Relaxed structures: Fd-3m Ge(110) on I-42d AgGaS2(101)

3 cells of Ge(110) on 2 of AgGaS2(101), with [001] along [010]; the film is strained by +1.4% and −1.7% in the plane and +0.0% along its normal. The learned potential PET-MAD placed the film on the substrate, for up to three pairs of terminations. DFT then relaxed up to 6 Å on each side of the interface, with the rest of the substrate held and the rest of the film rigid, and the same atoms of each slab alone.

The interface (Ag20Ga20Ge66H6S40), relaxed in r2SCAN+rVV10:
152
Lattice="5.7346 0 0 0 11.8003 0 0 0 60.48" pbc="T T F"
S 4.384 3.413 6.785
S 1.516 9.313 6.785
S 1.589 1.16 7.581
S 4.456 7.06 7.581
Ga 5.394 5.062 7.796
Ga 2.527 10.963 7.796
Ga 2.873 2.864 8.351
Ga 0.005 8.764 8.351
S 1.555 4.713 8.911
S 4.422 10.613 8.911
Ag 0.126 0.816 9.62
Ag 2.994 6.716 9.62
S 4.058 2.475 10.29
S 1.191 8.375 10.29
Ag 5.728 4.291 10.884
Ag 2.861 10.191 10.884
S 1.434 0.329 11.738
S 4.301 6.229 11.738
Ga 2.867 2.046 12.175
Ga 0 7.947 12.175
S 1.651 3.87 12.801
S 4.518 9.77 12.801
Ga 2.867 5.693 13.428
Ga 0 11.593 13.428
S 4.301 1.511 13.864
S 1.434 7.411 13.864
Ag 0 3.44 14.681
Ag 2.867 9.34 14.681
S 4.084 5.263 15.307
S 1.216 11.163 15.307
Ag 2.867 1.186 15.934
Ag 0 7.087 15.934
S 1.434 3.115 16.75
S 4.301 9.015 16.75
Ga 2.867 4.833 17.187
Ga 0 10.733 17.187
S 4.518 0.756 17.813
S 1.651 6.657 17.813
Ga 0 2.58 18.44
Ga 2.867 8.48 18.44
S 4.301 4.298 18.876
S 1.434 10.198 18.876
Ag 2.867 0.326 19.693
Ag 0 6.227 19.693
S 1.216 2.15 20.319
S 4.084 8.05 20.319
Ag 2.867 3.973 20.946
Ag 0 9.873 20.946
S 4.301 0.002 21.762
S 1.434 5.902 21.762
Ga 0 1.72 22.199
Ga 2.867 7.62 22.199
S 4.518 3.543 22.825
S 1.651 9.443 22.825
Ga 0 5.367 23.452
Ga 2.867 11.267 23.452
S 1.434 1.184 23.888
S 4.301 7.085 23.888
Ag 2.867 3.113 24.705
Ag 0 9.014 24.705
S 1.216 4.937 25.331
S 4.084 10.837 25.331
Ag 0.066 0.832 26.048
Ag 2.873 6.75 25.955
S 1.447 8.68 26.732
S 4.268 2.746 26.839
Ga 0.023 4.444 27.215
Ga 2.851 10.425 27.173
S 4.559 6.317 27.793
S 1.634 0.373 28.037
Ga 5.717 8.175 28.429
Ga 2.857 2.251 28.598
S 4.377 9.959 28.796
S 1.404 4.004 28.963
Ag 3.067 5.944 29.741
Ag 1.9 10.541 30.081
S 1.434 7.935 30.172
S 4.096 1.97 30.527
Ag 5.17 4.447 30.883
Ag 4.958 11.26 30.926
Ge 3.244 5.745 32.331
Ge 2.7 1.976 32.387
Ge 1.363 11.705 32.408
Ge 1.458 4.083 32.481
Ge 1.927 7.856 32.491
Ge 3.132 10.006 32.558
Ge 4.347 1.968 34.352
Ge 0.206 7.84 34.361
Ge 0.121 0.026 34.507
Ge 0.127 3.897 34.499
Ge 4.464 5.877 34.457
Ge 4.518 9.827 34.536
Ge 3.03 1.966 36.433
Ge 3.021 5.899 36.442
Ge 1.563 7.849 36.427
Ge 1.586 0.016 36.467
Ge 1.579 3.916 36.477
Ge 3.001 9.815 36.468
Ge 4.439 1.959 38.452
Ge 0.15 3.926 38.452
Ge 4.439 5.893 38.452
Ge 0.15 7.859 38.452
Ge 4.439 9.826 38.452
Ge 0.15 11.793 38.452
Ge 3.017 1.959 40.453
Ge 1.571 3.926 40.453
Ge 3.017 5.893 40.453
Ge 1.571 7.859 40.453
Ge 3.017 9.826 40.453
Ge 1.571 11.793 40.453
Ge 4.439 1.959 42.453
Ge 0.15 3.926 42.453
Ge 4.439 5.893 42.453
Ge 0.15 7.859 42.453
Ge 4.439 9.826 42.453
Ge 0.15 11.793 42.453
Ge 3.017 1.959 44.453
Ge 1.571 3.926 44.453
Ge 3.017 5.893 44.453
Ge 1.571 7.859 44.453
Ge 3.017 9.826 44.453
Ge 1.571 11.793 44.453
Ge 4.439 1.959 46.454
Ge 0.15 3.926 46.454
Ge 4.439 5.893 46.454
Ge 0.15 7.859 46.454
Ge 4.439 9.826 46.454
Ge 0.15 11.793 46.454
Ge 3.019 1.961 48.451
Ge 1.572 3.928 48.451
Ge 3.019 5.894 48.451
Ge 1.572 7.861 48.451
Ge 3.019 9.828 48.451
Ge 1.572 11.795 48.451
Ge 0.15 3.929 50.449
Ge 0.15 7.862 50.449
Ge 0.15 11.796 50.449
Ge 4.44 1.962 50.45
Ge 4.44 5.896 50.45
Ge 4.44 9.829 50.45
Ge 1.593 -0.001 52.413
Ge 2.998 1.966 52.414
Ge 1.593 3.933 52.413
Ge 2.998 5.9 52.414
Ge 1.593 7.866 52.413
Ge 2.998 9.833 52.414
H 3.894 1.963 53.666
H 0.701 3.931 53.668
H 3.894 5.897 53.666
H 0.701 7.865 53.668
H 3.894 9.83 53.666
H 0.701 11.798 53.668

The strained slab of Fd-3m Ge(110) alone (Ge66H6), relaxed in r2SCAN+rVV10:
72
Lattice="5.7346 0 0 0 11.8003 0 0 0 35.84" pbc="T T F"
Ge 1.333 0.005 7.176
Ge 1.334 3.939 7.176
Ge 1.333 7.872 7.176
Ge 2.578 1.972 7.955
Ge 2.578 5.906 7.955
Ge 2.578 9.839 7.955
Ge 0.181 0.006 9.431
Ge 0.181 3.939 9.431
Ge 0.181 7.872 9.431
Ge 4.46 1.972 9.479
Ge 4.46 5.905 9.479
Ge 4.46 9.839 9.479
Ge 1.559 0.005 11.472
Ge 3.01 1.972 11.492
Ge 1.559 3.938 11.472
Ge 3.01 5.905 11.492
Ge 1.559 7.872 11.472
Ge 3.01 9.839 11.492
Ge 0.153 0.003 13.487
Ge 4.442 1.97 13.487
Ge 0.153 3.937 13.487
Ge 4.442 5.904 13.487
Ge 0.153 7.87 13.487
Ge 4.442 9.837 13.487
Ge 1.575 0.003 15.488
Ge 3.021 1.97 15.488
Ge 1.575 3.937 15.488
Ge 3.021 5.904 15.488
Ge 1.575 7.87 15.488
Ge 3.021 9.837 15.488
Ge 0.153 0.003 17.488
Ge 4.442 1.97 17.488
Ge 0.153 3.937 17.488
Ge 4.442 5.904 17.488
Ge 0.153 7.87 17.488
Ge 4.442 9.837 17.488
Ge 1.575 0.003 19.488
Ge 3.021 1.97 19.488
Ge 1.575 3.937 19.488
Ge 3.021 5.904 19.488
Ge 1.575 7.87 19.488
Ge 3.021 9.837 19.488
Ge 0.153 0.003 21.488
Ge 4.442 1.97 21.488
Ge 0.153 3.937 21.488
Ge 4.442 5.904 21.488
Ge 0.153 7.87 21.488
Ge 4.442 9.837 21.488
Ge 1.575 0.006 23.486
Ge 3.023 1.972 23.486
Ge 1.575 3.939 23.486
Ge 3.023 5.905 23.486
Ge 1.575 7.872 23.486
Ge 3.023 9.839 23.486
Ge 0.153 0.007 25.484
Ge 4.444 1.973 25.485
Ge 0.153 3.94 25.484
Ge 4.444 5.907 25.485
Ge 0.153 7.873 25.484
Ge 4.444 9.84 25.485
Ge 1.597 0.01 27.448
Ge 3.002 1.977 27.449
Ge 1.597 3.944 27.448
Ge 3.002 5.911 27.449
Ge 1.597 7.877 27.448
Ge 3.002 9.844 27.449
H 0.705 0.009 28.703
H 3.897 1.975 28.701
H 0.705 3.942 28.703
H 3.897 5.908 28.701
H 0.705 7.876 28.703
H 3.897 9.841 28.701

The interface (Ag20Ga20Ge66H6S40), relaxed in r2SCAN+rVV10:
152
Lattice="5.7346 0 0 0 11.8003 0 0 0 60.48" pbc="T T F"
S 0.87 5.686 6.811
S 3.737 11.586 6.811
Ag 2.686 4.28 7.271
Ag 5.554 10.181 7.271
Ag 5.454 1.109 8.055
Ag 2.586 7.009 8.055
S 4.417 3.369 8.585
S 1.55 9.27 8.585
Ga 0.081 5.209 8.848
Ga 2.948 11.109 8.848
S 1.679 1.091 9.575
S 4.546 6.991 9.575
Ga 2.863 2.936 10.228
Ga 5.731 8.836 10.228
S 1.426 4.65 10.645
S 4.293 10.55 10.645
Ag 0.019 0.664 11.45
Ag 2.886 6.564 11.45
S 4.084 2.476 12.092
S 1.216 8.376 12.092
Ag 0 4.3 12.719
Ag 2.867 10.2 12.719
S 1.434 0.329 13.535
S 4.301 6.229 13.535
Ga 2.867 2.046 13.972
Ga 0 7.947 13.972
S 1.651 3.87 14.598
S 4.518 9.77 14.598
Ga 2.867 5.693 15.225
Ga 0 11.593 15.225
S 4.301 1.511 15.662
S 1.434 7.411 15.662
Ag 0 3.44 16.478
Ag 2.867 9.34 16.478
S 4.084 5.263 17.104
S 1.216 11.163 17.104
Ag 2.867 1.186 17.731
Ag 0 7.087 17.731
S 1.434 3.115 18.547
S 4.301 9.015 18.547
Ga 2.867 4.833 18.984
Ga 0 10.733 18.984
S 4.518 0.756 19.61
S 1.651 6.657 19.61
Ga 0 2.58 20.237
Ga 2.867 8.48 20.237
S 4.301 4.298 20.673
S 1.434 10.198 20.673
Ag 2.867 0.326 21.49
Ag 0 6.227 21.49
S 1.216 2.15 22.116
S 4.084 8.05 22.116
Ag 2.867 3.973 22.743
Ag 0 9.873 22.743
S 4.301 0.002 23.559
S 1.434 5.902 23.559
Ga 0 1.72 23.996
Ga 2.867 7.62 23.996
S 4.518 3.543 24.622
S 1.651 9.443 24.622
Ga 0 5.367 25.249
Ga 2.867 11.267 25.249
S 1.336 1.082 25.742
S 4.313 7.104 25.663
Ag 2.744 3.038 26.326
Ag 5.678 9.071 26.494
S 1.241 4.898 27.094
S 4.095 10.951 27.174
Ag 2.7 6.852 27.635
Ag 0.098 0.901 28.021
S 4.23 2.864 28.383
S 1.43 8.791 28.554
Ga 5.63 4.634 28.925
Ga 2.93 10.38 29.038
S 4.616 6.567 29.294
S 1.7 0.34 29.924
Ga 3.015 2.341 30.195
Ga 0.234 8.039 30.387
S 0.988 3.54 30.618
S 4.493 9.947 30.698
Ge 3.41 5.931 32.169
Ge 1.884 0.088 32.45
Ge 1.646 7.696 32.377
Ge 3.037 9.728 32.5
Ge 3.196 2.142 32.594
Ge 1.829 4.164 32.73
Ge 0.245 11.798 34.329
Ge 4.418 5.996 34.432
Ge 0.272 7.853 34.421
Ge 4.557 9.82 34.433
Ge 4.653 2.021 34.498
Ge 0.185 4.083 34.506
Ge 1.681 0.028 36.38
Ge 3.119 2.006 36.419
Ge 1.688 3.999 36.439
Ge 1.665 7.916 36.432
Ge 3.127 9.869 36.429
Ge 3.114 5.97 36.469
Ge 0.257 0.047 38.426
Ge 4.545 2.013 38.426
Ge 0.257 3.98 38.426
Ge 4.545 5.947 38.426
Ge 0.257 7.914 38.426
Ge 4.545 9.88 38.426
Ge 1.678 0.047 40.426
Ge 3.124 2.014 40.426
Ge 1.678 3.98 40.426
Ge 3.124 5.947 40.426
Ge 1.678 7.914 40.426
Ge 3.124 9.88 40.426
Ge 0.257 0.047 42.426
Ge 4.545 2.013 42.426
Ge 0.257 3.98 42.426
Ge 4.545 5.947 42.426
Ge 0.257 7.914 42.426
Ge 4.545 9.88 42.426
Ge 1.678 0.047 44.427
Ge 3.124 2.014 44.427
Ge 1.678 3.98 44.427
Ge 3.124 5.947 44.427
Ge 1.678 7.914 44.427
Ge 3.124 9.88 44.427
Ge 0.257 0.047 46.427
Ge 4.545 2.013 46.427
Ge 0.257 3.98 46.427
Ge 4.545 5.947 46.427
Ge 0.257 7.914 46.427
Ge 4.545 9.88 46.427
Ge 1.678 0.049 48.424
Ge 3.126 2.015 48.425
Ge 1.678 3.982 48.424
Ge 3.126 5.949 48.425
Ge 1.678 7.916 48.424
Ge 3.126 9.882 48.425
Ge 0.257 0.05 50.422
Ge 4.547 2.017 50.423
Ge 0.257 3.983 50.422
Ge 4.547 5.95 50.423
Ge 0.257 7.917 50.422
Ge 4.547 9.883 50.423
Ge 1.7 0.054 52.386
Ge 3.105 2.021 52.387
Ge 1.7 3.987 52.386
Ge 3.105 5.954 52.387
Ge 1.7 7.921 52.386
Ge 3.105 9.887 52.387
H 0.808 0.052 53.641
H 4.001 2.018 53.64
H 0.808 3.986 53.641
H 4.001 5.951 53.64
H 0.808 7.919 53.641
H 4.001 9.885 53.64
